Relaxed structures: P-3m1 Nd2O2Se(0001) on Cmcm Ta3N5(001)

6 cells of Nd2O2Se(0001) on 4 of Ta3N5(001), with [11-20] along [100]; the film is strained by −1.2% and −2.9% in the plane and +2.1% along its normal. The learned potential PET-MAD placed the film on the substrate, for up to three pairs of terminations. DFT then relaxed up to 6 Å on each side of the interface, with the rest of the substrate held and the rest of the film rigid, and the same atoms of each slab alone.

The interface (100 N, 36 Nd, 36 O, 18 Se and 60 Ta atoms), relaxed in r2SCAN+rVV10:
250
Lattice="3.874 0 0 0 20.4808 0 0 0 60.48" pbc="T T F"
N 1.934 2.02 7.062
N 3.871 7.14 7.062
N 1.934 12.26 7.062
N 3.871 17.38 7.062
Ta 3.871 1.461 7.327
Ta 1.934 6.581 7.327
Ta 3.871 11.702 7.327
Ta 1.934 16.822 7.327
N 1.935 4.817 7.784
N 3.872 9.937 7.784
N 1.935 15.057 7.784
N 3.872 20.177 7.784
Ta 1.936 3.241 8.887
Ta 3.873 8.361 8.887
Ta 1.936 13.481 8.887
Ta 3.873 18.601 8.887
N 3.873 2.507 8.997
N 1.936 7.627 8.997
N 3.873 12.748 8.997
N 1.936 17.868 8.997
N 1.939 4.658 10.395
N 0.002 9.778 10.395
N 1.939 14.898 10.395
N 0.002 20.018 10.395
N 1.937 1.987 10.799
N 3.873 7.107 10.799
N 1.937 12.227 10.799
N 3.873 17.347 10.799
Ta 0.002 1.381 10.996
Ta 1.94 6.501 10.996
Ta 0.002 11.621 10.996
Ta 1.94 16.741 10.996
Ta 1.937 3.752 12.209
Ta 0 8.872 12.209
Ta 1.937 13.992 12.209
Ta 0 19.112 12.209
N 0 3.158 12.349
N 1.937 8.278 12.349
N 0 13.398 12.349
N 1.937 18.518 12.349
N 0 0.482 12.816
N 1.937 5.602 12.816
N 0 10.722 12.816
N 1.937 15.842 12.816
Ta 0 2.016 14.16
N 1.937 2.694 14.16
Ta 1.937 7.136 14.16
N 0 7.814 14.16
Ta 0 12.257 14.16
N 1.937 12.934 14.16
Ta 1.937 17.377 14.16
N 0 18.054 14.16
N 0 0.482 15.504
N 1.937 5.602 15.504
N 0 10.722 15.504
N 1.937 15.842 15.504
N 0 3.158 15.972
N 1.937 8.278 15.972
N 0 13.398 15.972
N 1.937 18.518 15.972
Ta 1.937 3.752 16.112
Ta 0 8.872 16.112
Ta 1.937 13.992 16.112
Ta 0 19.112 16.112
Ta 0 1.369 17.345
Ta 1.937 6.489 17.345
Ta 0 11.609 17.345
Ta 1.937 16.729 17.345
N 1.937 1.963 17.485
N 0 7.083 17.485
N 1.937 12.203 17.485
N 0 17.323 17.485
N 1.937 4.639 17.952
N 0 9.759 17.952
N 1.937 14.879 17.952
N 0 19.999 17.952
N 0 2.426 19.296
Ta 1.937 3.104 19.296
N 1.937 7.547 19.296
Ta 0 8.224 19.296
N 0 12.667 19.296
Ta 1.937 13.344 19.296
N 1.937 17.787 19.296
Ta 0 18.464 19.296
N 1.937 4.639 20.64
N 0 9.759 20.64
N 1.937 14.879 20.64
N 0 19.999 20.64
N 1.937 1.963 21.108
N 0 7.083 21.108
N 1.937 12.203 21.108
N 0 17.323 21.108
Ta 0 1.369 21.248
Ta 1.937 6.489 21.248
Ta 0 11.609 21.248
Ta 1.937 16.729 21.248
Ta 1.937 3.752 22.481
Ta 0 8.872 22.481
Ta 1.937 13.992 22.481
Ta 0 19.112 22.481
N 0 3.158 22.621
N 1.937 8.278 22.621
N 0 13.398 22.621
N 1.937 18.518 22.621
N 0 0.482 23.088
N 1.937 5.602 23.088
N 0 10.722 23.088
N 1.937 15.842 23.088
Ta 0 2.016 24.432
N 1.937 2.694 24.432
Ta 1.937 7.136 24.432
N 0 7.814 24.432
Ta 0 12.257 24.432
N 1.937 12.934 24.432
Ta 1.937 17.377 24.432
N 0 18.054 24.432
N 0 0.482 25.776
N 1.937 5.602 25.776
N 0 10.722 25.776
N 1.937 15.842 25.776
N 0 3.158 26.244
N 1.937 8.278 26.244
N 0 13.398 26.244
N 1.937 18.518 26.244
Ta 1.937 3.752 26.384
Ta 0 8.872 26.384
Ta 1.937 13.992 26.384
Ta 0 19.112 26.384
Ta 3.847 1.358 27.582
Ta 1.895 6.542 27.605
Ta 0.027 11.598 27.582
Ta 1.979 16.782 27.605
N 1.897 1.958 27.732
N 1.978 12.198 27.732
N 3.821 7.105 27.784
N 0.053 17.346 27.784
N 1.89 4.666 28.221
N 3.81 9.768 28.234
N 1.984 14.907 28.221
N 0.064 20.008 28.234
N 3.768 2.485 29.486
Ta 1.828 3.167 29.54
N 0.106 12.725 29.486
Ta 2.046 13.408 29.54
N 1.809 7.594 29.605
N 2.065 17.834 29.605
Ta 3.786 8.353 29.746
Ta 0.089 18.594 29.747
N 1.775 4.528 30.989
N 0.202 9.768 31.04
N 2.099 14.768 30.989
N 3.673 20.009 31.04
Ta 3.737 1.38 31.193
Ta 0.137 11.62 31.193
N 1.783 1.88 31.266
Ta 1.728 6.357 31.288
N 2.092 12.12 31.266
Ta 2.146 16.597 31.288
N 3.648 6.967 31.439
N 0.226 17.207 31.439
O 3.597 2.133 33.104
O 0.278 12.374 33.104
Nd 1.614 3.498 33.296
O 1.508 5.96 33.258
Nd 2.26 13.739 33.296
O 2.367 16.201 33.257
O 2.901 9.125 33.666
O 0.974 19.365 33.665
Nd 3.379 6.971 34.081
Nd 0.962 10.214 34.12
Nd 0.496 17.211 34.081
Nd 2.913 20.454 34.119
Se 3.119 4.532 35.795
Se 0.757 14.772 35.795
Se 1.02 1.264 36.005
Se 2.855 11.504 36.006
Se 1.144 8.024 36.133
Se 2.732 18.265 36.133
Nd 2.917 2.351 38.031
Nd 0.985 5.747 38.038
Nd 0.958 12.591 38.031
Nd 2.89 15.987 38.038
Nd 2.935 9.198 38.084
Nd 0.94 19.439 38.084
O 2.906 0.088 38.685
O 0.969 3.501 38.685
O 2.906 6.915 38.685
O 0.969 10.328 38.685
O 2.906 13.742 38.685
O 0.969 17.155 38.685
O 2.904 2.339 40.456
O 0.967 5.753 40.456
O 2.904 9.166 40.456
O 0.967 12.58 40.456
O 2.904 15.993 40.456
O 0.967 19.406 40.456
Nd 2.905 0.076 41.089
Nd 0.968 3.489 41.089
Nd 2.905 6.903 41.089
Nd 0.968 10.316 41.089
Nd 2.905 13.73 41.089
Nd 0.968 17.143 41.089
Se 0.968 1.214 43.154
Se 2.905 4.627 43.154
Se 0.968 8.041 43.154
Se 2.905 11.454 43.154
Se 0.968 14.868 43.154
Se 2.905 18.281 43.154
Nd 2.906 2.352 45.219
Nd 0.969 5.765 45.219
Nd 2.906 9.179 45.219
Nd 0.969 12.592 45.219
Nd 2.906 16.006 45.219
Nd 0.969 19.419 45.219
O 2.906 0.088 45.853
O 0.969 3.501 45.853
O 2.906 6.915 45.853
O 0.969 10.328 45.853
O 2.906 13.742 45.853
O 0.969 17.155 45.853
O 2.904 2.339 47.624
O 0.967 5.753 47.624
O 2.904 9.166 47.624
O 0.967 12.58 47.624
O 2.904 15.993 47.624
O 0.967 19.406 47.624
Nd 2.905 0.076 48.257
Nd 0.968 3.489 48.257
Nd 2.905 6.903 48.257
Nd 0.968 10.316 48.257
Nd 2.905 13.73 48.257
Nd 0.968 17.143 48.257
Se 0.97 1.216 50.389
Se 2.907 4.629 50.389
Se 0.97 8.042 50.389
Se 2.907 11.456 50.389
Se 0.97 14.869 50.389
Se 2.907 18.283 50.389
Nd 2.906 2.36 52.519
Nd 0.969 5.773 52.519
Nd 2.906 9.187 52.519
Nd 0.969 12.6 52.519
Nd 2.906 16.014 52.519
Nd 0.969 19.427 52.519
O 2.908 0.093 53.139
O 0.971 3.507 53.139
O 2.908 6.92 53.139
O 0.971 10.334 53.139
O 2.908 13.747 53.139
O 0.971 17.161 53.139

The strained slab of P-3m1 Nd2O2Se(0001) alone (36 Nd, 36 O and 18 Se atoms), relaxed in r2SCAN+rVV10:
90
Lattice="3.874 0 0 0 20.4808 0 0 0 33.6" pbc="T T F"
O 2.91 2.323 6.999
O 0.973 5.737 6.999
O 2.91 9.15 6.999
O 0.973 12.563 6.999
O 2.91 15.977 6.999
O 0.973 19.39 6.999
Nd 2.91 0.055 7.612
Nd 0.973 3.469 7.612
Nd 2.91 6.882 7.612
Nd 0.973 10.296 7.612
Nd 2.91 13.709 7.612
Nd 0.973 17.123 7.612
Se 0.973 1.198 9.668
Se 2.91 4.611 9.668
Se 0.973 8.025 9.668
Se 2.91 11.438 9.668
Se 0.973 14.852 9.668
Se 2.91 18.265 9.668
Nd 2.91 2.34 11.723
Nd 0.973 5.754 11.723
Nd 2.91 9.167 11.723
Nd 0.973 12.581 11.723
Nd 2.91 15.994 11.723
Nd 0.973 19.408 11.723
O 2.91 0.077 12.355
O 0.973 3.491 12.355
O 2.91 6.904 12.355
O 0.973 10.318 12.355
O 2.91 13.731 12.355
O 0.973 17.145 12.355
O 2.907 2.329 14.126
O 0.97 5.742 14.126
O 2.907 9.156 14.126
O 0.97 12.569 14.126
O 2.907 15.983 14.126
O 0.97 19.396 14.126
Nd 2.909 0.066 14.759
Nd 0.972 3.479 14.759
Nd 2.909 6.892 14.759
Nd 0.972 10.306 14.759
Nd 2.909 13.719 14.759
Nd 0.972 17.133 14.759
Se 0.972 1.203 16.823
Se 2.909 4.617 16.823
Se 0.972 8.03 16.823
Se 2.909 11.444 16.823
Se 0.972 14.857 16.823
Se 2.909 18.271 16.823
Nd 2.909 2.341 18.889
Nd 0.973 5.755 18.889
Nd 2.909 9.168 18.889
Nd 0.973 12.582 18.889
Nd 2.909 15.995 18.889
Nd 0.973 19.409 18.889
O 2.91 0.077 19.523
O 0.973 3.491 19.523
O 2.91 6.904 19.523
O 0.973 10.318 19.523
O 2.91 13.731 19.523
O 0.973 17.145 19.523
O 2.907 2.329 21.294
O 0.97 5.742 21.294
O 2.907 9.156 21.294
O 0.97 12.569 21.294
O 2.907 15.983 21.294
O 0.97 19.396 21.294
Nd 2.909 0.066 21.927
Nd 0.972 3.479 21.927
Nd 2.909 6.892 21.927
Nd 0.972 10.306 21.927
Nd 2.909 13.719 21.927
Nd 0.972 17.133 21.927
Se 0.974 1.205 24.059
Se 2.91 4.619 24.059
Se 0.974 8.032 24.059
Se 2.91 11.445 24.059
Se 0.974 14.859 24.059
Se 2.91 18.272 24.059
Nd 2.91 2.349 26.189
Nd 0.973 5.763 26.189
Nd 2.91 9.176 26.189
Nd 0.973 12.59 26.189
Nd 2.91 16.003 26.189
Nd 0.973 19.417 26.189
O 2.912 0.083 26.809
O 0.975 3.496 26.809
O 2.912 6.91 26.809
O 0.975 10.323 26.809
O 2.912 13.737 26.809
O 0.975 17.15 26.809
